Relaxed structures from a DFT study of these cases:
- (cyclopentadienyl)tris(dimethylamido)zirconium adsorbed on amorphous HfO2 with 6.7 OH per nm²
- the reaction O-H* + ZrCp(NMe2)3 → O-Zr(C5H5)(NMe2)2* + HNMe2 (ZrCp(NMe2)3 = (cyclopentadienyl)tris(dimethylamido)zirconium) on amorphous HfO2 with 6.7 OH per nm²
- the reaction ZrCp(NMe2)3 → Zr(C5H5)(NMe2)2* + NMe2* (ZrCp(NMe2)3 = (cyclopentadienyl)tris(dimethylamido)zirconium) on amorphous HfO2 with 6.7 OH per nm²

They can include metastable forms and reference structures, such as a clean host or a free molecule. Learned potentials proposed many of the starting structures, and made any amorphous part.

A slab (C9H30Hf28N2O63Zr), relaxed in r2SCAN+rVV10 with the first 49 atoms held:
133
Lattice="11.0452 0 0 -0.3012 10.8186 0 0 0 35" pbc="T T F"
H 3.936 6.808 6
O 4.146 7.474 6.655
H 0.503 1.544 7.021
H 2.618 3.776 7.006
O 1.034 0.885 7.479
O 1.971 3.436 7.627
H 6.892 8.544 7.691
O 1.544 9.102 7.87
O 9.528 8.735 8.066
Hf 3.057 7.979 8.209
H 4.377 10.627 8.22
O 2.018 6.307 8.3
O 4.565 9.685 8.312
O 6.901 8.256 8.61
Hf -0.088 9.996 8.558
O 10.165 4.413 8.75
Hf 2.333 1.742 8.914
O 4.261 1.958 8.916
Hf 1.026 4.792 8.981
H 6.879 6.044 8.958
O 9.872 0.572 9.287
O 6.962 5.309 9.578
O 7.57 2.533 9.751
Hf 8.725 8.243 9.782
O 1.72 0.124 9.932
Hf 5.617 9.168 10.042
O 1.548 3.061 10.13
Hf 8.717 4.309 10.109
O 3.958 7.954 10.117
Hf 5.618 2.347 10.356
O 9.403 6.454 10.39
O 10.53 9.066 10.431
O 5.564 0.263 10.567
Hf 8.797 1.012 10.78
O 7.66 9.826 10.836
O 0.983 5.385 10.872
O 5.046 4.194 10.951
O 6.887 7.56 10.973
O 9.74 2.813 11.216
Hf 6.206 5.764 11.69
O 1.466 8.172 11.661
Hf 0.732 10.249 11.7
Hf -0.152 6.857 11.828
Hf 0.517 3.438 11.92
O 7.726 4.499 11.956
O 4.279 2.08 12.061
O 6.846 1.814 12.203
Hf 3.387 7.977 12.179
O 5.192 9.052 12.168
O 9.944 0.159 12.269
O 0.969 1.468 12.337
O 4.188 6.122 12.327
Hf 5.147 0.304 12.635
O 10.298 5.034 12.594
O 2.797 10.181 12.553
Hf 7.397 8.714 12.736
Hf 4.027 4.011 12.8
O 9.402 8.1 12.797
O 2.083 3.836 13.13
O 6.767 6.88 13.462
O 6.7 10.464 13.488
Hf 7.503 3.132 13.59
O 5.805 4.26 13.59
O 0.456 9.907 13.729
O 0.375 6.879 13.919
Hf 10.79 1.059 13.99
O -0.072 3.159 14.23
O 8.868 1.731 14.271
O 3.055 8.121 14.255
O 4.457 0.124 14.542
Hf 10.262 5.175 14.58
O 8.292 4.741 14.78
H 5.809 4.885 14.849
Hf 10.193 8.582 14.758
Hf 2.261 10.071 14.759
O 3.238 5.169 14.868
O 7.921 8.75 14.861
Hf 7.913 0.142 15.141
O 1.569 1.225 15.069
O 6.571 1.891 15.079
Hf 1.869 3.307 15.125
O 3.911 2.852 15.17
Hf 7.433 6.688 15.328
Hf 2.029 6.784 15.45
O 9.624 10.511 15.388
O 9.456 6.836 15.642
O 0.79 5.053 15.816
O 5.878 5.357 15.767
O 1.008 8.618 15.851
Hf 4.922 1.378 16.055
Hf 4.151 4.783 16.726
H 5.434 7.422 16.732
O 3.114 10.73 16.707
O 6.262 10.773 16.733
O 6.355 7.638 16.953
O 3.127 6.451 17.072
H 6.153 9.872 17.081
O 2.395 3.6 17.205
H 1.701 4.177 17.548
H 9.027 8.747 17.536
H 2.509 10.804 17.45
O 5.012 2.838 17.591
H 3.52 8.734 18.117
H 8.685 7.126 18.174
O 5.297 5.484 18.414
H 4.982 2.746 18.545
H 6.025 4.86 18.524
C 8.868 8.17 18.461
H 8.35 10.703 18.831
H 9.821 8.173 19.01
C 3.97 8.632 19.092
Zr 6.187 7.394 19.239
N 7.779 8.715 19.243
H 5.24 10.448 19.276
H 3.183 6.668 19.746
C 4.872 9.527 19.704
C 8.124 10.045 19.685
C 3.786 7.534 19.967
H 9.022 10.031 20.321
H 7.316 10.5 20.254
N 7.15 6.005 20.483
H 5.489 4.714 20.658
H 8.917 7.106 20.804
H 7.059 3.946 20.984
C 5.254 8.979 20.955
C 6.475 4.874 21.095
C 4.569 7.752 21.121
H 9.052 5.37 21.15
C 8.387 6.245 21.205
H 5.95 9.409 21.66
H 4.656 7.089 21.969
H 6.34 5.027 22.178
H 8.198 6.433 22.274

A slab (C9H30Hf28N2O63Zr), relaxed in r2SCAN+rVV10 with the first 49 atoms held:
133
Lattice="11.0452 0 0 -0.3012 10.8186 0 0 0 35" pbc="T T F"
H 3.936 6.808 6
O 4.146 7.474 6.655
H 0.503 1.544 7.021
H 2.618 3.776 7.006
O 1.034 0.885 7.479
O 1.971 3.436 7.627
H 6.892 8.544 7.691
O 1.544 9.102 7.87
O 9.528 8.735 8.066
Hf 3.057 7.979 8.209
H 4.377 10.627 8.22
O 2.018 6.307 8.3
O 4.565 9.685 8.312
O 6.901 8.256 8.61
Hf -0.088 9.996 8.558
O 10.165 4.413 8.75
Hf 2.333 1.742 8.914
O 4.261 1.958 8.916
Hf 1.026 4.792 8.981
H 6.879 6.044 8.958
O 9.872 0.572 9.287
O 6.962 5.309 9.578
O 7.57 2.533 9.751
Hf 8.725 8.243 9.782
O 1.72 0.124 9.932
Hf 5.617 9.168 10.042
O 1.548 3.061 10.13
Hf 8.717 4.309 10.109
O 3.958 7.954 10.117
Hf 5.618 2.347 10.356
O 9.403 6.454 10.39
O 10.53 9.066 10.431
O 5.564 0.263 10.567
Hf 8.797 1.012 10.78
O 7.66 9.826 10.836
O 0.983 5.385 10.872
O 5.046 4.194 10.951
O 6.887 7.56 10.973
O 9.74 2.813 11.216
Hf 6.206 5.764 11.69
O 1.466 8.172 11.661
Hf 0.732 10.249 11.7
Hf -0.152 6.857 11.828
Hf 0.517 3.438 11.92
O 7.726 4.499 11.956
O 4.279 2.08 12.061
O 6.846 1.814 12.203
Hf 3.387 7.977 12.179
O 5.192 9.052 12.168
O 9.962 0.167 12.26
O 0.987 1.48 12.347
O 4.189 6.126 12.335
Hf 5.143 0.299 12.629
O 10.293 5.038 12.592
O 2.795 10.187 12.551
Hf 7.387 8.698 12.746
Hf 4.037 3.989 12.825
O 9.4 8.106 12.807
O 2.074 3.919 13.127
O 6.769 6.877 13.453
O 6.707 10.466 13.483
Hf 7.505 3.142 13.575
O 5.822 4.292 13.601
O 0.455 9.914 13.729
O 0.39 6.879 13.917
Hf 10.79 1.061 13.989
O -0.062 3.16 14.217
O 8.866 1.735 14.263
O 3.037 8.13 14.257
O 4.473 0.092 14.539
Hf 10.286 5.176 14.577
O 8.316 4.732 14.792
Hf 10.186 8.591 14.755
Hf 2.262 10.075 14.759
H 5.779 4.938 14.873
O 3.257 5.21 14.921
O 7.899 8.735 14.891
O 3.892 2.815 14.956
Hf 7.901 0.152 15.135
O 1.556 1.231 15.082
O 6.576 1.92 15.079
Hf 1.881 3.308 15.099
Hf 7.477 6.628 15.327
O 9.607 10.511 15.385
Hf 2.005 6.809 15.459
O 9.498 6.839 15.638
O 0.801 5.042 15.819
O 5.867 5.405 15.794
O 0.995 8.64 15.854
Hf 4.894 1.435 15.988
O 3.115 10.771 16.695
O 6.213 10.797 16.707
Hf 4.129 4.911 16.772
H 5.953 9.925 17.028
O 3.03 6.488 17.142
O 2.448 3.594 17.179
O 6.952 7.405 17.217
H 2.816 0.008 17.445
H 7.577 8.124 17.387
O 4.964 2.878 17.548
H 1.723 4.149 17.501
H 4.074 8.903 17.991
H 9.814 7.743 18.236
H 4.545 2.695 18.394
O 5.314 5.473 18.474
H 5.908 4.722 18.607
H 8.939 6.303 18.773
C 4.421 8.765 19.004
C 9.299 7.287 19.095
H 9.306 9.896 19.272
H 5.961 10.353 19.278
Zr 6.36 7.165 19.418
H 3.231 7.008 19.626
N 8.21 8.118 19.592
C 5.406 9.518 19.682
H 10.059 7.114 19.871
C 3.96 7.758 19.886
C 8.742 9.376 20.063
H 7.95 10.041 20.402
H 5.061 4.604 20.656
N 6.869 5.685 20.815
H 9.441 9.228 20.9
C 5.558 8.971 20.982
C 4.652 7.893 21.111
H 6.429 3.667 21.293
C 5.952 4.66 21.281
H 8.641 6.591 21.501
H 6.245 9.309 21.742
H 8.516 4.854 21.849
C 7.952 5.796 21.775
H 4.536 7.265 21.982
H 5.621 4.858 22.314
H 7.57 6.014 22.786
